Relaxed crystal structures

VMnFeSi (F-43m), relaxed in r2SCAN:
{"group": "F-43m", "cell": {"a": 5.581}, "sites": [["V", "4a", 0, 0, 0], ["Si", "4b", 0.5, 0.5, 0.5], ["Fe", "4c", 0.25, 0.25, 0.25], ["Mn", "4d", 0.75, 0.75, 0.75]]}

VFeCoBe (F-43m), relaxed in r2SCAN:
{"group": "F-43m", "cell": {"a": 5.436}, "sites": [["V", "4a", 0, 0, 0], ["Be", "4b", 0.5, 0.5, 0.5], ["Fe", "4c", 0.25, 0.25, 0.25], ["Co", "4d", 0.75, 0.75, 0.75]]}

VWN2 (Pbcm), relaxed in r2SCAN:
{"group": "Pbcm", "cell": {"a": 2.881, "b": 4.998, "c": 10.91}, "sites": [["V", "4c", 0.2152, 0.25, 0], ["W", "4d", 0.2462, 0.5865, 0.25], ["N", "8e", 0.2561, 0.5801, 0.6304]]}

Fe2VAl (F-43m), relaxed in r2SCAN:
{"group": "F-43m", "cell": {"a": 5.9}, "sites": [["Fe", "4a", 0, 0, 0], ["Al", "4b", 0.5, 0.5, 0.5], ["V", "4c", 0.25, 0.25, 0.25], ["Fe", "4d", 0.75, 0.75, 0.75]]}

Fe2VAl (I-4m2), relaxed in r2SCAN:
{"group": "I-4m2", "cell": {"a": 4.067, "c": 6.228}, "sites": [["Fe", "2a", 0, 0, 0], ["Al", "2b", 0, 0, 0.5], ["V", "2c", 0, 0.5, 0.25], ["Fe", "2d", 0, 0.5, 0.75]]}

Fe2VAl (P4/mmm), relaxed in r2SCAN:
{"group": "P4/mmm", "cell": {"a": 2.838, "c": 5.663}, "sites": [["V", "1a", 0, 0, 0], ["Al", "1b", 0, 0, 0.5], ["Fe", "2h", 0.5, 0.5, 0.2389]]}
